Relaxed structures: R-3 ZnSnF6(01-12) on R-3c Al2O3(11-23)

3 cells of ZnSnF6(01-12) on 2 of Al2O3(11-23), with [2-1-10] along [01-1-1]; the film is strained by +3.0% and −4.3% in the plane and +0.5% along its normal. The learned potential PET-MAD placed the film on the substrate, for up to three pairs of terminations. DFT then relaxed up to 6 Å on each side of the interface, with the rest of the substrate held and the rest of the film rigid, and the same atoms of each slab alone.

The interface (64 Al, 90 F, 96 O, 15 Sn and 15 Zn atoms), relaxed in r2SCAN+rVV10:
280
Lattice="5.1145 0 0 -0.7048 15.8492 0 0 0 50.4" pbc="T T F"
Al 4.416 0.338 7.657
O 2.74 0.616 7.667
Al 1.506 8.262 7.657
O -0.17 8.541 7.667
O 3.431 3.357 7.827
O 0.522 11.281 7.827
O 1.076 3.881 7.938
O 4.097 5.739 7.852
O 3.28 11.805 7.938
O 1.187 13.664 7.852
Al 2.481 4.957 8.011
Al -0.429 12.882 8.011
O 1.599 6.601 8.084
O 3.804 14.526 8.084
O 0.41 1.463 8.164
Al 2.046 2.3 8.152
O 2.614 9.388 8.164
Al 4.251 10.224 8.152
Al 4.71 4.222 8.842
Al 1.8 12.147 8.842
Al 4.776 6.993 8.865
Al 1.866 14.917 8.865
O 2.776 4.918 9.835
O -0.134 12.842 9.835
Al 0.255 1.388 10.025
O 2.009 2.165 9.994
O 3.492 7.645 9.973
Al 2.459 9.313 10.025
O 4.213 10.089 9.994
O 0.582 15.57 9.973
O 3.901 0.231 10.098
O 0.283 5.72 10.139
O 0.991 8.155 10.098
O 2.488 13.644 10.139
Al 2.025 6.515 10.218
Al 4.23 14.44 10.218
O 4.568 3.009 10.312
O 1.658 10.933 10.312
Al 2.791 3.528 10.98
Al -0.119 11.452 10.98
Al 2.469 0.737 11.209
Al 4.674 8.662 11.209
O 0.639 1.24 11.874
O 2.844 9.165 11.874
O 1.324 4.016 12.032
Al 0.209 5.634 12.032
O 1.999 6.443 12.032
O 3.529 11.941 12.032
Al 2.414 13.559 12.032
O 4.204 14.368 12.032
O 3.206 2.07 12.266
Al -0.119 2.879 12.265
O 3.881 4.497 12.266
O 0.296 9.994 12.266
Al 2.086 10.804 12.265
O 0.971 12.421 12.266
O 4.556 7.27 12.435
O 1.647 15.195 12.435
Al 2.766 7.768 13.073
Al -0.143 15.693 13.073
Al 2.439 5.013 13.305
Al -0.471 12.938 13.305
O 0.649 5.512 13.943
O 2.853 13.436 13.943
O 4.233 0.361 14.112
Al 3.119 1.978 14.113
O 4.909 2.788 14.112
O 1.324 8.285 14.112
Al 0.209 9.903 14.113
O 1.999 10.712 14.112
O 1.676 0.841 14.346
O 3.206 6.339 14.346
Al -0.119 7.148 14.346
O 3.881 8.766 14.346
O 0.296 14.263 14.346
Al 2.086 15.073 14.346
O 2.352 3.615 14.515
O 4.556 11.539 14.515
Al 0.561 4.113 15.153
Al 2.766 12.037 15.153
Al 0.234 1.358 15.386
Al 2.439 9.283 15.386
O 3.558 1.856 16.024
O 0.649 9.781 16.024
O 4.233 4.63 16.193
Al 3.119 6.247 16.194
O -0.206 7.057 16.193
O 1.324 12.554 16.193
Al 0.209 14.172 16.194
O 1.999 14.981 16.193
O 1.001 2.683 16.427
Al 2.791 3.493 16.426
O 1.676 5.11 16.427
O 3.206 10.608 16.427
Al -0.119 11.417 16.426
O 3.881 13.035 16.427
O 2.351 7.884 16.596
O -0.558 15.808 16.596
Al 3.471 0.457 17.234
Al 0.561 8.382 17.234
Al 0.234 5.627 17.466
Al 2.439 13.552 17.466
O 3.558 6.125 18.104
O 0.649 14.05 18.104
O 2.029 0.974 18.273
Al 0.914 2.592 18.274
O 2.704 3.401 18.273
O 4.234 8.899 18.273
Al 3.119 10.516 18.274
O -0.206 11.326 18.273
O 4.59 1.455 18.517
O 1.017 6.942 18.488
Al 2.805 7.781 18.533
O 1.677 9.39 18.497
O 3.213 14.88 18.511
Al -0.115 15.686 18.503
O 0.136 4.2 18.68
O 2.363 12.157 18.675
Al 3.462 4.748 19.318
Al 0.562 12.635 19.319
Al 3.15 1.972 19.561
Al 0.221 9.875 19.563
O 3.558 10.385 20.236
O 1.363 2.441 20.257
O 2.024 5.229 20.327
Al 0.972 6.847 20.32
Al 3.16 14.78 20.347
O 2.736 7.693 20.373
O 4.25 13.168 20.391
O -0.205 15.598 20.367
O 3.908 3.257 20.634
Al 0.583 4.108 20.562
O 4.609 5.716 20.555
O 1.014 11.216 20.583
Al 2.78 12.005 20.566
O 1.707 13.669 20.564
O 0.222 8.47 20.676
O 3.122 0.601 20.808
Al 1.279 1.026 21.44
Al 3.251 6.358 21.636
Al 3.426 9.114 21.66
Al 0.344 14.167 21.66
O 1.407 6.747 22.265
O 3.605 14.626 22.333
O 0.459 4.021 22.394
O 2.617 11.956 22.404
Al 3.852 3.328 22.468
Al 0.532 8.381 22.473
Al 0.997 11.06 22.462
O 4.026 7.592 22.648
O 1.962 9.443 22.64
O 1.056 15.492 22.624
Al 3.439 0.336 22.719
O 4.949 1.498 22.665
O -0.408 9.978 22.706
O 3.075 4.909 22.79
O 2.451 2.015 22.931
O 0.213 12.739 22.89
Al 3.643 13.062 23.148
Al 1.412 5.218 23.214
Sn 0.936 2.014 24.335
F 4.256 3.231 24.306
F 3.648 0.054 24.511
F 0.69 6.195 24.545
F 1.283 11.149 24.638
F 1.622 3.895 24.759
F 3.761 13.26 24.953
F 0.923 0.157 25.186
F 3.801 8.191 25.537
F 3.763 10.805 25.456
F 3.412 5.48 25.731
Zn 2.362 9.558 25.927
Sn 0.06 12.081 25.89
F 2.499 1.839 26.036
Zn 1.895 15.608 26.048
Zn 3.52 3.513 26.098
F 1.249 13.629 26.149
Sn -0.238 6.699 26.215
F 0.04 2.314 26.256
F 1.238 8.028 26.415
F 0.714 5.238 27.024
F 0.999 10.717 26.979
F 4.296 12.524 27.637
F 2.776 15.298 27.806
F 3.182 9.754 27.897
F 3.389 4.188 27.956
F 4.129 7.087 28.004
F 0.785 8.996 29.134
F 0.558 14.264 29.101
F 1.855 1.019 29.206
F 1.025 3.647 29.154
F 1.706 6.344 29.245
F 1.523 11.668 29.309
Zn -0.264 12.543 29.63
Sn 2.632 4.682 29.692
Zn -0.039 7.325 29.725
Sn 2.411 9.94 29.689
Sn 2.158 15.219 29.707
Zn 0.194 2.046 29.775
F 3.593 3.012 30.219
F 3.358 8.295 30.219
F 3.123 13.578 30.219
F 4.495 0.347 30.279
F 4.26 5.63 30.279
F 4.025 10.913 30.279
F 1.9 4.857 31.522
F 1.665 10.14 31.522
F 1.43 15.424 31.522
F 0.924 2.274 31.57
F 0.689 7.558 31.57
F 0.454 12.841 31.57
F 3.682 1.496 32.811
F 3.447 6.779 32.811
F 3.212 12.062 32.811
F 4.341 4.115 32.871
F 4.106 9.398 32.871
F 3.871 14.681 32.871
Sn 0.181 2.468 33.397
Zn 2.621 5.109 33.397
Sn -0.053 7.751 33.397
Zn 2.386 10.392 33.397
Sn -0.288 13.034 33.397
Zn 2.151 15.675 33.397
F 1.133 0.817 33.919
F 0.898 6.1 33.919
F 0.663 11.383 33.919
F 1.8 3.435 33.979
F 1.565 8.718 33.979
F 1.33 14.001 33.979
F 4.555 2.662 35.222
F 4.32 7.945 35.222
F 4.085 13.228 35.222
F 3.579 0.079 35.27
F 3.344 5.362 35.27
F 3.109 10.645 35.27
F 0.987 4.583 36.511
F 0.752 9.866 36.511
F 0.517 15.149 36.511
F 1.881 1.92 36.572
F 1.646 7.203 36.572
F 1.411 12.486 36.572
Sn 2.836 0.273 37.097
Zn 0.161 2.914 37.098
Sn 2.601 5.556 37.097
Zn -0.073 8.197 37.098
Sn 2.366 10.839 37.097
Zn -0.308 13.48 37.098
F 3.543 3.899 37.615
F 3.308 9.182 37.615
F 3.073 14.466 37.615
F 4.445 1.243 37.693
F 4.21 6.526 37.693
F 3.975 11.809 37.693
F 2.033 0.45 38.884
F 1.798 5.733 38.884
F 1.563 11.017 38.884
F 0.792 3.199 39.044
F 0.558 8.482 39.044
F 0.323 13.766 39.044
F 3.649 2.316 40.237
F 3.414 7.599 40.237
F 3.179 12.883 40.237
F 4.254 5.015 40.379
F 4.019 10.298 40.379
F 3.785 15.581 40.379
Zn 2.763 0.678 40.711
Zn 2.528 5.961 40.711
Zn 2.293 11.244 40.711
Sn 0.113 3.341 40.911
Sn -0.122 8.624 40.911
Sn -0.357 13.907 40.911
F 1.174 1.701 41.336
F 0.94 6.984 41.336
F 0.705 12.267 41.336
F 1.734 4.373 41.448
F 1.499 9.656 41.448
F 1.264 14.939 41.448
F 4.454 3.398 42.647
F 4.219 8.681 42.647
F 3.985 13.964 42.647

The strained slab of R-3 ZnSnF6(01-12) alone (90 F, 15 Sn and 15 Zn atoms), relaxed in r2SCAN+rVV10:
120
Lattice="5.1145 0 0 -0.7048 15.8492 0 0 0 32" pbc="T T F"
F 1.089 1.529 6.742
F 0.855 6.809 6.742
F 0.62 12.091 6.742
F 3.821 0.525 7.975
F 3.588 5.808 7.973
F 3.353 11.089 7.973
F 4.383 3.195 8.078
F 4.148 8.477 8.08
F 3.913 13.761 8.08
Sn 0.331 1.556 8.478
Sn 0.096 6.839 8.477
Sn -0.139 12.122 8.477
Zn 2.807 4.217 8.725
Zn 2.571 9.499 8.725
Zn 2.336 14.783 8.726
F 1.065 5.165 8.995
F 0.829 10.447 8.996
F 0.594 15.731 8.998
F 1.905 2.573 9.155
F 1.67 7.855 9.156
F 1.433 13.139 9.156
F 4.539 6.974 10.349
F 4.304 12.258 10.349
F 4.772 1.689 10.35
F 3.53 4.443 10.544
F 3.295 9.725 10.544
F 3.06 15.009 10.544
F 1.136 3.657 11.725
F 0.901 8.94 11.724
F 0.666 14.223 11.724
F 2.035 0.992 11.8
F 1.799 6.274 11.799
F 1.565 11.557 11.8
Zn 0.292 1.975 12.267
Sn 2.737 4.624 12.337
Zn 0.057 7.258 12.267
Sn 2.502 9.907 12.337
Zn -0.178 12.541 12.267
Sn 2.267 15.19 12.337
F 3.688 2.972 12.835
F 3.453 8.256 12.835
F 3.219 13.539 12.835
F 4.591 0.308 12.895
F 4.356 5.591 12.895
F 4.121 10.874 12.895
F 1.996 4.818 14.138
F 1.761 10.101 14.138
F 1.526 15.384 14.138
F 1.02 2.235 14.186
F 0.785 7.518 14.186
F 0.55 12.801 14.186
F 3.778 1.456 15.427
F 3.543 6.739 15.427
F 3.308 12.022 15.427
F 4.436 4.076 15.488
F 4.201 9.359 15.488
F 3.966 14.642 15.488
Sn 0.277 2.429 16.013
Zn 2.717 5.07 16.014
Sn 0.042 7.712 16.013
Zn 2.482 10.353 16.014
Sn -0.193 12.995 16.013
Zn 2.247 15.636 16.014
F 1.229 0.777 16.535
F 0.994 6.06 16.535
F 0.759 11.343 16.535
F 1.896 3.395 16.596
F 1.661 8.678 16.596
F 1.426 13.962 16.596
F 4.651 2.623 17.839
F 4.416 7.906 17.839
F 4.181 13.189 17.839
F 3.674 0.04 17.887
F 3.439 5.323 17.887
F 3.204 10.606 17.887
F 1.083 4.544 19.127
F 0.848 9.827 19.127
F 0.613 15.11 19.127
F 1.977 1.881 19.188
F 1.742 7.164 19.188
F 1.507 12.447 19.188
Sn 2.932 0.234 19.713
Zn 0.257 2.874 19.714
Sn 2.697 5.517 19.713
Zn 0.022 8.157 19.714
Sn 2.462 10.8 19.713
Zn -0.213 13.441 19.714
F 3.638 3.86 20.231
F 3.404 9.143 20.231
F 3.169 14.426 20.231
F 4.541 1.204 20.309
F 4.306 6.487 20.309
F 4.071 11.77 20.309
F 2.129 0.411 21.5
F 1.894 5.694 21.5
F 1.659 10.977 21.5
F 0.888 3.16 21.66
F 0.653 8.443 21.66
F 0.419 13.726 21.66
F 3.744 2.277 22.854
F 3.509 7.56 22.854
F 3.275 12.843 22.854
F 4.35 4.976 22.995
F 4.115 10.259 22.995
F 3.88 15.542 22.995
Zn 2.859 0.639 23.328
Zn 2.624 5.922 23.328
Zn 2.389 11.205 23.328
Sn 0.209 3.301 23.527
Sn -0.026 8.585 23.527
Sn -0.261 13.867 23.527
F 1.27 1.661 23.953
F 1.035 6.944 23.953
F 0.8 12.227 23.953
F 1.829 4.334 24.064
F 1.595 9.617 24.064
F 1.36 14.9 24.064
F 4.55 3.359 25.264
F 4.315 8.642 25.264
F 4.08 13.925 25.264
